Relaxed structures from a DFT study of interstitial Li at the I1 stacking fault on (0001) in AlN (P63mc)

They can include metastable forms and reference structures, such as a clean host or a free molecule. Learned potentials proposed many of the starting structures, and made any amorphous part.

A guest at one site (Al132LiN132, charge +1), relaxed in r2SCAN:
265
Lattice="9.3213 -5.3817 0 0 10.7633 0 -1.5536 0.8969 27.4203" pbc="T T T"
N 4.66 -2.691 1.882
N 7.768 -2.69 1.882
N 0.002 0.001 1.882
N 3.107 0.001 1.885
N 6.212 0.002 1.882
N 1.554 2.691 1.885
N 4.66 2.691 1.885
N 7.767 2.692 1.882
N -0.001 5.382 1.882
N 3.107 5.38 1.882
N 6.214 5.382 1.882
N 1.554 8.073 1.882
Al 7.769 -4.484 2.462
Al 3.107 -1.793 2.465
Al 6.214 -1.792 2.462
Al 1.554 0.898 2.468
Al 4.66 0.898 2.468
Al 7.766 0.897 2.462
Al 0 3.588 2.465
Al 3.107 3.588 2.468
Al 6.214 3.588 2.465
Al 1.554 6.278 2.462
Al 4.66 6.278 2.462
Al 0 8.971 2.462
N 7.77 -4.484 4.365
N 3.107 -1.793 4.371
N 6.213 -1.792 4.365
N 1.555 0.898 4.375
N 4.659 0.898 4.375
N 7.765 0.897 4.365
N 0 3.588 4.371
N 3.107 3.586 4.375
N 6.214 3.588 4.371
N 1.554 6.277 4.365
N 4.659 6.277 4.365
N 0.001 8.972 4.365
Al 7.764 -2.691 4.942
Al 0 0 4.949
Al 6.214 0 4.949
Al 7.771 2.691 4.942
Al -0.002 5.386 4.942
Al 3.107 5.382 4.949
Al 6.215 5.386 4.942
Al 1.551 8.07 4.942
Al 4.663 8.07 4.942
Al 3.107 -0.001 4.952
Al 1.552 2.692 4.952
Al 4.662 2.692 4.952
N 7.759 -2.69 6.846
N 7.776 2.692 6.846
N -0.005 5.389 6.846
N 6.219 5.389 6.846
N 1.55 8.066 6.846
N 4.664 8.066 6.846
N 0.003 0.002 6.858
N 3.107 -0.006 6.868
N 6.211 0.002 6.858
N 1.547 2.695 6.868
N 4.666 2.695 6.868
N 3.107 5.379 6.858
Al 7.77 -4.479 7.433
Al 6.209 -1.794 7.433
Al 1.553 0.897 7.434
Al 4.661 0.897 7.434
Al 7.765 0.902 7.433
Al -0.021 3.6 7.409
Al 3.107 3.589 7.434
Al 6.235 3.6 7.409
Al 1.55 6.275 7.433
Al 4.663 6.275 7.433
Al 3.107 8.946 7.409
Al 0.005 8.969 7.433
N 7.778 -4.473 9.339
N 6.199 -1.79 9.339
N 7.757 0.908 9.339
N -0.051 3.618 9.315
N 6.264 3.617 9.315
N 1.549 6.264 9.339
N 4.664 6.264 9.339
N 3.107 8.912 9.315
N 0.014 8.974 9.339
N 1.573 0.909 9.358
N 4.64 0.909 9.358
N 3.107 3.565 9.358
Al 3.107 -0.102 9.847
Al 1.464 2.743 9.847
Al 4.749 2.742 9.847
Al 7.746 -2.686 9.929
Al 0.001 0.001 9.934
Al 6.212 0.002 9.934
Al 7.789 2.696 9.93
Al -0.015 5.398 9.929
Al 3.107 5.38 9.934
Al 6.229 5.398 9.929
Al 1.547 8.052 9.929
Al 4.667 8.052 9.929
Li 3.106 1.795 11.034
N 4.661 -2.68 11.828
N 7.776 -2.696 11.828
N 3.107 0.034 11.803
N 6.233 -0.01 11.835
N 1.582 2.675 11.803
N 4.631 2.674 11.804
N 7.758 2.686 11.828
N 0.009 5.377 11.828
N 3.107 5.404 11.835
N 6.204 5.377 11.828
N 1.553 8.084 11.828
N -0.019 10.753 11.835
Al 3.107 -1.783 12.426
Al 6.224 -1.803 12.434
Al 7.78 0.893 12.434
Al 0.008 3.583 12.426
Al 6.205 3.583 12.426
Al 1.55 6.293 12.434
Al 4.663 6.293 12.434
Al 7.754 6.275 12.434
Al -0.011 8.961 12.434
Al 1.494 0.863 12.48
Al 4.719 0.863 12.48
Al 3.107 3.657 12.48
N 3.107 -1.785 14.33
N 6.216 -1.795 14.338
N 7.77 0.896 14.338
N 0.007 3.584 14.331
N 6.207 3.584 14.33
N 1.553 6.282 14.338
N 4.661 6.282 14.338
N 7.765 6.278 14.338
N -0.003 8.968 14.338
N 1.548 0.895 14.353
N 4.665 0.895 14.353
N 3.107 3.594 14.353
Al 6.214 -3.587 14.956
Al 4.663 -0.905 14.962
Al 7.771 -0.898 14.951
Al -0.009 1.796 14.962
Al 3.107 1.794 14.96
Al 6.223 1.796 14.962
Al 1.547 4.492 14.962
Al 4.666 4.492 14.962
Al 7.764 4.483 14.951
Al 0 7.176 14.956
Al 3.107 7.18 14.951
Al 1.55 9.858 14.962
N 6.214 -3.587 16.846
N 4.661 -0.898 16.848
N 7.769 -0.897 16.842
N -0.001 1.795 16.848
N 3.107 1.794 16.846
N 6.215 1.795 16.848
N 1.552 4.486 16.848
N 4.662 4.486 16.848
N 7.766 4.484 16.842
N 0 7.176 16.846
N 3.107 7.178 16.842
N 1.553 9.865 16.848
Al 6.216 -1.794 17.449
Al 1.553 0.897 17.449
Al 4.661 0.897 17.449
Al 7.769 0.896 17.449
Al 3.107 3.589 17.449
Al 1.554 6.281 17.448
Al 4.66 6.281 17.449
Al 7.766 6.278 17.448
Al -0.002 8.969 17.449
Al 3.107 -1.794 17.451
Al -0.001 3.589 17.451
Al 6.215 3.589 17.451
N 7.767 -4.485 19.34
N 3.107 -1.794 19.341
N 6.215 -1.793 19.34
N 1.553 0.897 19.34
N 4.661 0.897 19.34
N 7.768 0.897 19.34
N 0 3.588 19.341
N 3.107 3.588 19.34
N 6.214 3.588 19.341
N 1.554 6.28 19.34
N 4.66 6.28 19.34
N -0.001 8.97 19.34
Al 6.214 -3.587 19.939
Al 1.553 -0.897 19.939
Al 4.661 -0.897 19.94
Al 7.768 -0.897 19.94
Al -0.001 1.794 19.939
Al 3.107 1.794 19.94
Al 6.214 1.794 19.94
Al 1.554 4.486 19.939
Al 4.66 4.486 19.939
Al 7.768 4.485 19.941
Al 0 7.176 19.939
Al 3.107 7.176 19.941
N 6.214 -3.587 21.833
N 1.553 -0.897 21.833
N 4.661 -0.897 21.833
N 7.768 -0.896 21.834
N 0 1.794 21.833
N 3.107 1.794 21.833
N 6.214 1.794 21.833
N 1.553 4.485 21.833
N 4.66 4.485 21.833
N 7.768 4.485 21.834
N 0 7.176 21.833
N 3.107 7.176 21.834
Al 7.768 -4.484 22.428
Al 3.107 -1.793 22.428
Al 6.214 -1.794 22.428
Al 1.553 0.897 22.428
Al 4.661 0.897 22.428
Al 7.768 0.897 22.428
Al 0 3.588 22.428
Al 3.107 3.588 22.428
Al 6.214 3.588 22.428
Al 1.553 6.279 22.428
Al 4.661 6.279 22.428
Al 0 8.97 22.428
N 7.768 -4.484 24.325
N 3.107 -1.793 24.325
N 6.214 -1.793 24.325
N 1.553 0.897 24.324
N 4.66 0.897 24.325
N 7.768 0.897 24.325
N 0 3.588 24.324
N 3.107 3.588 24.324
N 6.214 3.588 24.325
N 1.553 6.279 24.325
N 4.661 6.279 24.325
N 0 8.97 24.325
Al 6.214 -3.587 24.916
Al 1.553 -0.896 24.915
Al 4.661 -0.896 24.915
Al 7.768 -0.897 24.915
Al 0 1.794 24.915
Al 3.107 1.795 24.915
Al 6.214 1.794 24.915
Al 1.553 4.485 24.915
Al 4.66 4.485 24.915
Al 7.768 4.485 24.915
Al 0 7.176 24.915
Al 3.107 7.176 24.915
N 6.214 -3.587 26.815
N 1.553 -0.896 26.815
N 4.66 -0.896 26.815
N 7.768 -0.897 26.815
N 0 1.795 26.815
N 3.106 1.795 26.815
N 6.214 1.794 26.815
N 1.553 4.485 26.815
N 4.66 4.485 26.815
N 7.768 4.485 26.815
N 0 7.176 26.815
N 3.107 7.176 26.815
Al 3.107 -1.793 27.4
Al 6.214 -1.793 27.4
Al -1.553 0.898 27.4
Al 1.553 0.898 27.402
Al 4.66 0.898 27.4
Al 7.768 0.897 27.4
Al 0 3.588 27.402
Al 3.107 3.588 27.402
Al 6.214 3.588 27.4
Al 1.553 6.278 27.4
Al 4.661 6.279 27.4
Al 0 8.97 27.4

A guest at one site (Al132LiN132, charge +1), relaxed in r2SCAN:
265
Lattice="9.3213 -5.3817 0 0 10.7633 0 -1.5536 0.8969 27.4203" pbc="T T T"
N 4.661 -2.69 1.887
N 7.768 -2.691 1.887
N 0.001 0.001 1.887
N 3.107 0.001 1.886
N 6.214 0.001 1.886
N 1.554 2.691 1.886
N 4.66 2.691 1.886
N 7.768 2.691 1.887
N 0 5.382 1.887
N 3.107 5.381 1.887
N 6.214 5.382 1.887
N 1.554 8.073 1.887
Al 7.768 -4.485 2.472
Al 3.107 -1.792 2.471
Al 6.214 -1.793 2.471
Al 1.554 0.898 2.473
Al 4.66 0.897 2.473
Al 7.768 0.897 2.471
Al 0.001 3.587 2.471
Al 3.107 3.588 2.473
Al 6.213 3.587 2.471
Al 1.554 6.279 2.472
Al 4.66 6.279 2.472
Al 0 8.97 2.472
N 7.768 -4.485 4.374
N 3.107 -1.791 4.373
N 6.215 -1.793 4.374
N 1.554 0.898 4.377
N 4.66 0.898 4.377
N 7.768 0.896 4.374
N 0.003 3.587 4.373
N 3.107 3.588 4.377
N 6.212 3.587 4.373
N 1.554 6.279 4.374
N 4.66 6.279 4.374
N -0.001 8.97 4.374
Al 4.66 -2.689 4.952
Al 7.77 -2.69 4.952
Al 0 0.001 4.956
Al 3.107 0.001 4.96
Al 6.214 0.001 4.956
Al 1.555 2.691 4.96
Al 4.66 2.691 4.96
Al 7.766 2.691 4.952
Al 0.001 5.38 4.952
Al 3.107 5.382 4.956
Al 6.213 5.38 4.952
Al 1.555 8.074 4.952
N 4.659 -2.687 6.855
N 7.771 -2.691 6.855
N 0 0 6.863
N 3.107 0.003 6.868
N 6.214 0 6.863
N 1.556 2.69 6.868
N 4.658 2.69 6.868
N 7.764 2.691 6.855
N 0.002 5.379 6.855
N 3.107 5.382 6.863
N 6.212 5.379 6.855
N 1.555 8.076 6.855
Al 3.107 -1.792 7.441
Al 6.217 -1.798 7.431
Al 1.552 0.896 7.445
Al 4.662 0.896 7.445
Al 7.773 0.898 7.431
Al 0.001 3.587 7.441
Al 3.107 3.59 7.445
Al 6.213 3.587 7.441
Al 1.551 6.283 7.431
Al 4.663 6.283 7.431
Al 7.763 6.279 7.431
Al -0.002 8.965 7.431
N 6.222 -1.803 9.333
N 7.78 0.895 9.333
N 1.549 6.291 9.333
N 4.665 6.291 9.333
N 7.755 6.277 9.333
N -0.008 8.96 9.333
N 3.107 -1.786 9.351
N 1.545 0.892 9.362
N 4.67 0.892 9.363
N 0.006 3.585 9.351
N 3.107 3.599 9.363
N 6.208 3.585 9.351
Al 4.665 -2.682 9.922
Al 7.773 -2.698 9.922
Al 3.107 0.004 9.931
Al 6.243 -0.016 9.891
Al 1.556 2.69 9.931
Al 4.658 2.69 9.931
Al 7.763 2.683 9.922
Al 0.009 5.382 9.922
Al 3.107 5.415 9.891
Al 6.205 5.382 9.922
Al 1.549 8.081 9.922
Al -0.028 10.747 9.891
N 4.669 -2.662 11.828
N 7.788 -2.711 11.828
N 6.295 -0.046 11.797
N 7.747 2.67 11.828
N 0.028 5.375 11.828
N 6.186 5.375 11.828
N 3.107 5.476 11.797
N 1.546 8.101 11.828
N -0.081 10.717 11.797
N 3.107 0.045 11.856
N 1.592 2.669 11.856
N 4.623 2.669 11.856
Al 1.411 0.815 12.348
Al 4.803 0.815 12.348
Al 3.107 3.753 12.348
Al 3.107 -1.779 12.428
Al 6.243 -1.82 12.425
Al 7.805 0.886 12.425
Al 0.012 3.581 12.428
Al 6.202 3.581 12.428
Al 1.545 6.318 12.425
Al 4.669 6.318 12.425
Al 7.73 6.267 12.425
Al -0.029 8.943 12.425
Li 3.107 1.794 13.045
N 7.77 -4.486 14.331
N 3.107 -1.791 14.334
N 6.215 -1.79 14.331
N 1.587 0.917 14.3
N 4.627 0.917 14.3
N 7.765 0.895 14.331
N 3.107 3.55 14.301
N 0.002 3.587 14.334
N 6.212 3.587 14.334
N 1.557 6.278 14.331
N 4.657 6.278 14.331
N -0.001 8.973 14.331
Al 6.214 -3.587 14.949
Al 1.556 -0.893 14.941
Al 4.658 -0.893 14.941
Al 7.77 -0.898 14.949
Al 0.004 1.795 14.941
Al 6.21 1.795 14.941
Al 1.555 4.481 14.941
Al 4.659 4.481 14.941
Al 7.765 4.484 14.949
Al 0 7.176 14.949
Al 3.107 7.179 14.949
Al 3.107 1.794 15.121
N 6.214 -3.587 16.839
N 1.554 -0.889 16.836
N 4.661 -0.889 16.836
N 7.77 -0.898 16.84
N 0.007 1.79 16.836
N 6.207 1.79 16.836
N 1.56 4.481 16.836
N 4.654 4.481 16.836
N 7.766 4.484 16.84
N 0 7.176 16.839
N 3.107 7.179 16.84
N 3.107 1.794 16.934
Al 7.767 -4.485 17.442
Al 3.107 -1.791 17.443
Al 6.215 -1.794 17.442
Al 7.768 0.897 17.442
Al 0.002 3.587 17.443
Al 6.212 3.587 17.443
Al 1.554 6.28 17.442
Al 4.66 6.28 17.442
Al -0.001 8.97 17.442
Al 1.534 0.886 17.482
Al 4.68 0.886 17.482
Al 3.107 3.611 17.482
N 7.768 -4.484 19.334
N 3.107 -1.792 19.336
N 6.213 -1.793 19.334
N 7.767 0.898 19.334
N 0.001 3.587 19.336
N 6.213 3.587 19.336
N 1.553 6.278 19.334
N 4.661 6.278 19.334
N 0.001 8.97 19.334
N 1.548 0.894 19.359
N 4.666 0.894 19.358
N 3.107 3.594 19.358
Al 6.214 -3.587 19.937
Al 4.662 -0.902 19.948
Al 7.767 -0.896 19.937
Al -0.005 1.796 19.948
Al 3.107 1.794 19.949
Al 6.219 1.796 19.948
Al 1.549 4.489 19.948
Al 4.665 4.489 19.948
Al 7.768 4.485 19.937
Al 0 7.176 19.937
Al 3.107 7.175 19.937
Al 1.553 9.861 19.948
N 6.214 -3.587 21.83
N 4.661 -0.899 21.837
N 7.767 -0.896 21.831
N -0.002 1.795 21.837
N 3.107 1.794 21.839
N 6.216 1.795 21.837
N 1.552 4.486 21.837
N 4.663 4.486 21.837
N 7.768 4.485 21.831
N 0 7.176 21.83
N 3.107 7.175 21.831
N 1.554 9.864 21.837
Al 7.766 -4.485 22.432
Al 6.215 -1.794 22.432
Al 1.553 0.897 22.433
Al 4.662 0.897 22.433
Al 7.769 0.897 22.432
Al -0.002 3.589 22.434
Al 3.107 3.589 22.433
Al 6.216 3.589 22.435
Al 1.553 6.28 22.432
Al 4.661 6.28 22.432
Al -0.001 8.969 22.432
Al 3.107 8.968 22.435
N 7.767 -4.485 24.326
N 3.107 -1.794 24.328
N 6.215 -1.794 24.327
N 1.553 0.897 24.327
N 4.661 0.897 24.327
N 7.769 0.897 24.327
N -0.001 3.588 24.328
N 3.107 3.589 24.327
N 6.215 3.588 24.328
N 1.554 6.28 24.326
N 4.661 6.28 24.327
N -0.001 8.969 24.327
Al 6.214 -3.587 24.921
Al 1.553 -0.897 24.921
Al 4.661 -0.897 24.921
Al 7.768 -0.897 24.922
Al 0 1.794 24.921
Al 3.107 1.794 24.92
Al 6.215 1.794 24.921
Al 1.553 4.486 24.921
Al 4.661 4.486 24.921
Al 7.768 4.485 24.922
Al 0 7.176 24.921
Al 3.107 7.176 24.922
N 6.214 -3.588 26.818
N 1.553 -0.897 26.818
N 4.661 -0.897 26.818
N 7.768 -0.897 26.818
N 0 1.794 26.817
N 3.107 1.794 26.817
N 6.214 1.794 26.818
N 1.554 4.485 26.817
N 4.661 4.485 26.818
N 7.768 4.485 26.818
N 0 7.176 26.818
N 3.107 7.176 26.818
Al 3.107 -1.793 27.407
Al 6.214 -1.794 27.408
Al -1.553 0.898 27.408
Al 1.554 0.898 27.407
Al 4.66 0.897 27.407
Al 0 3.588 27.407
Al 3.107 3.588 27.407
Al 6.214 3.588 27.407
Al -1.553 6.279 27.408
Al 1.554 6.278 27.408
Al 4.661 6.279 27.408
Al 0 8.97 27.408

A guest at one site (Al132LiN132, charge +1), relaxed in r2SCAN:
265
Lattice="9.3213 -5.3817 0 0 10.7633 0 -1.5536 0.8969 27.4203" pbc="T T T"
N 7.766 -2.693 1.888
N 3.104 -0.001 1.888
N 6.212 -0.002 1.889
N 1.551 2.689 1.889
N 4.658 2.689 1.888
N 7.765 2.689 1.888
N -0.002 5.379 1.888
N 3.105 5.379 1.888
N 6.212 5.38 1.889
N 1.551 8.07 1.889
N 4.658 8.071 1.888
N -0.002 10.762 1.888
Al 6.212 -1.796 2.474
Al 1.551 0.896 2.476
Al 4.658 0.895 2.475
Al 7.766 0.895 2.474
Al -0.002 3.586 2.476
Al 3.104 3.586 2.476
Al 6.211 3.586 2.474
Al 1.551 6.276 2.475
Al 4.658 6.277 2.474
Al 7.766 6.277 2.475
Al -0.002 8.968 2.474
Al 3.105 8.968 2.474
N 6.213 -1.796 4.375
N 1.551 0.896 4.378
N 4.658 0.896 4.377
N 7.766 0.895 4.375
N -0.001 3.585 4.378
N 3.104 3.585 4.378
N 6.211 3.585 4.375
N 1.551 6.276 4.377
N 4.657 6.276 4.375
N 7.766 6.277 4.377
N -0.002 8.969 4.375
N 3.105 8.969 4.375
Al 7.766 -2.692 4.959
Al 3.104 -0.002 4.959
Al 6.212 -0.002 4.955
Al 1.551 2.689 4.963
Al 4.658 2.689 4.959
Al 7.765 2.689 4.955
Al -0.003 5.379 4.959
Al 3.105 5.379 4.959
Al 6.212 5.38 4.955
Al 1.551 8.071 4.955
Al 4.658 8.071 4.955
Al -0.002 10.762 4.959
N 7.766 -2.692 6.865
N 3.103 -0.002 6.865
N 6.212 -0.002 6.857
N 1.551 2.689 6.871
N 4.657 2.69 6.865
N 7.765 2.689 6.857
N -0.003 5.379 6.865
N 3.105 5.379 6.865
N 6.212 5.38 6.857
N 1.551 8.071 6.857
N 4.658 8.071 6.857
N -0.001 10.762 6.865
Al 6.209 -1.794 7.438
Al 1.551 0.894 7.446
Al 4.66 0.894 7.437
Al 7.763 0.896 7.438
Al -0.003 3.586 7.446
Al 3.105 3.586 7.446
Al 6.214 3.587 7.438
Al 1.551 6.279 7.437
Al 4.661 6.278 7.438
Al 7.763 6.276 7.437
Al -0.003 8.965 7.438
Al 3.104 8.965 7.438
N 6.208 -1.794 9.341
N 4.662 0.893 9.342
N 7.762 0.897 9.341
N 6.215 3.588 9.341
N 1.551 6.281 9.342
N 4.661 6.279 9.341
N 7.761 6.274 9.342
N -0.003 8.964 9.341
N 3.105 8.964 9.341
N 1.551 0.894 9.361
N -0.004 3.586 9.361
N 3.105 3.586 9.361
Al 7.753 -2.698 9.913
Al 3.115 -0.01 9.913
Al 6.214 -0.003 9.926
Al 1.551 2.689 9.925
Al 4.67 2.684 9.913
Al 7.765 2.689 9.925
Al -0.004 5.393 9.913
Al 3.106 5.393 9.913
Al 6.209 5.378 9.926
Al 1.551 8.073 9.926
Al 4.658 8.071 9.925
Al -0.013 10.753 9.913
N 7.744 -2.7 11.82
N 3.121 -0.016 11.82
N 6.215 -0.004 11.833
N 4.678 2.681 11.82
N 7.765 2.689 11.831
N -0.007 5.401 11.82
N 3.108 5.401 11.82
N 6.207 5.377 11.833
N 1.551 8.075 11.833
N 4.658 8.071 11.831
N -0.02 10.747 11.82
N 1.551 2.689 11.857
Al 1.55 0.817 12.347
Al -0.071 3.625 12.347
Al 3.172 3.625 12.347
Al 6.2 -1.796 12.421
Al 4.666 0.89 12.419
Al 7.759 0.904 12.421
Al 6.222 3.586 12.421
Al 1.551 6.286 12.419
Al 4.663 6.286 12.421
Al 7.756 6.272 12.419
Al -0.008 8.958 12.421
Al 3.109 8.958 12.421
Li 1.551 2.689 13.698
N 3.107 -1.781 14.335
N 6.223 -1.806 14.335
N 1.551 0.932 14.321
N 4.681 0.881 14.336
N 7.779 0.89 14.335
N 0.029 3.567 14.321
N 3.072 3.567 14.321
N 6.199 3.576 14.335
N 1.551 6.304 14.336
N 4.643 6.271 14.335
N 7.741 6.263 14.336
N -0.006 8.982 14.335
Al 1.55 -0.89 14.943
Al 7.773 -0.904 14.943
Al 4.649 4.478 14.943
Al 4.673 -0.91 14.951
Al -0.078 1.749 15.007
Al 3.179 1.749 15.007
Al 6.228 1.784 14.951
Al 7.75 4.472 14.951
Al 1.551 4.569 15.007
Al -0.005 7.192 14.951
Al 3.106 7.192 14.951
Al 6.194 7.166 14.951
N 1.551 -0.889 16.836
N 4.663 -0.9 16.843
N 7.773 -0.904 16.836
N 6.215 1.788 16.843
N 4.649 4.478 16.835
N 7.76 4.482 16.843
N -0.001 7.178 16.843
N 3.102 7.178 16.843
N 6.208 7.169 16.843
N -0.011 1.787 16.867
N 3.113 1.787 16.867
N 1.551 4.492 16.867
Al 3.106 -1.791 17.446
Al 6.215 -1.8 17.446
Al 7.77 0.894 17.446
Al 6.208 3.582 17.446
Al 4.653 6.275 17.446
Al -0.004 8.972 17.446
Al 1.551 0.891 17.463
Al 4.673 0.886 17.464
Al -0.006 3.588 17.463
Al 3.107 3.588 17.463
Al 1.551 6.294 17.464
Al 7.75 6.268 17.464
N 6.213 -1.797 19.338
N 1.551 0.895 19.347
N 4.661 0.893 19.348
N 7.767 0.894 19.338
N -0.002 3.586 19.347
N 3.104 3.586 19.347
N 6.21 3.585 19.338
N 1.551 6.28 19.348
N 4.656 6.275 19.338
N 7.762 6.275 19.348
N -0.002 8.97 19.338
N 3.104 8.969 19.338
Al 4.659 -0.901 19.945
Al 7.764 -0.898 19.946
Al -0.004 1.791 19.949
Al 3.106 1.791 19.949
Al 6.214 1.792 19.945
Al 1.551 4.485 19.949
Al 4.659 4.483 19.946
Al 7.764 4.48 19.945
Al -0.004 7.176 19.945
Al 3.106 7.176 19.945
Al 6.209 7.174 19.945
Al 1.551 9.863 19.946
N 4.658 -0.9 21.836
N 7.765 -0.899 21.836
N -0.003 1.792 21.838
N 3.105 1.792 21.838
N 6.213 1.792 21.836
N 1.551 4.483 21.838
N 4.659 4.483 21.837
N 7.765 4.482 21.836
N -0.003 7.174 21.836
N 3.105 7.174 21.836
N 6.211 7.174 21.836
N 1.551 9.864 21.837
Al 6.212 -1.796 22.436
Al 1.551 0.895 22.436
Al 4.659 0.894 22.435
Al 7.766 0.895 22.436
Al -0.003 3.586 22.436
Al 3.105 3.586 22.436
Al 6.212 3.586 22.436
Al 1.551 6.278 22.435
Al 4.658 6.277 22.436
Al 7.764 6.276 22.435
Al -0.003 8.968 22.436
Al 3.105 8.968 22.436
N 6.212 -1.796 24.329
N 1.551 0.895 24.329
N 4.659 0.895 24.328
N 7.766 0.895 24.329
N -0.003 3.586 24.329
N 3.105 3.586 24.329
N 6.212 3.586 24.329
N 1.551 6.277 24.328
N 4.658 6.277 24.329
N 7.765 6.277 24.328
N -0.002 8.968 24.329
N 3.105 8.968 24.329
Al 4.658 -0.899 24.924
Al 7.765 -0.899 24.924
Al -0.003 1.792 24.923
Al 3.105 1.792 24.923
Al 6.212 1.792 24.924
Al 1.551 4.483 24.923
Al 4.658 4.483 24.924
Al 7.765 4.483 24.924
Al -0.002 7.174 24.924
Al 3.105 7.174 24.924
Al 6.212 7.174 24.924
Al 1.551 9.865 24.924
N 4.658 -0.899 26.82
N 7.766 -0.899 26.82
N -0.002 1.792 26.819
N 3.105 1.792 26.819
N 6.212 1.792 26.82
N 1.551 4.483 26.819
N 4.658 4.483 26.82
N 7.765 4.483 26.82
N -0.002 7.174 26.82
N 3.105 7.174 26.82
N 6.212 7.174 26.82
N 1.551 9.865 26.82
Al 6.212 -1.796 27.41
Al 1.551 0.895 27.41
Al 4.658 0.895 27.41
Al 7.766 0.895 27.41
Al -0.002 3.586 27.41
Al 3.104 3.586 27.41
Al 6.212 3.586 27.41
Al 1.551 6.277 27.41
Al 4.658 6.277 27.41
Al 7.766 6.277 27.41
Al -0.002 8.968 27.41
Al 3.105 8.968 27.41
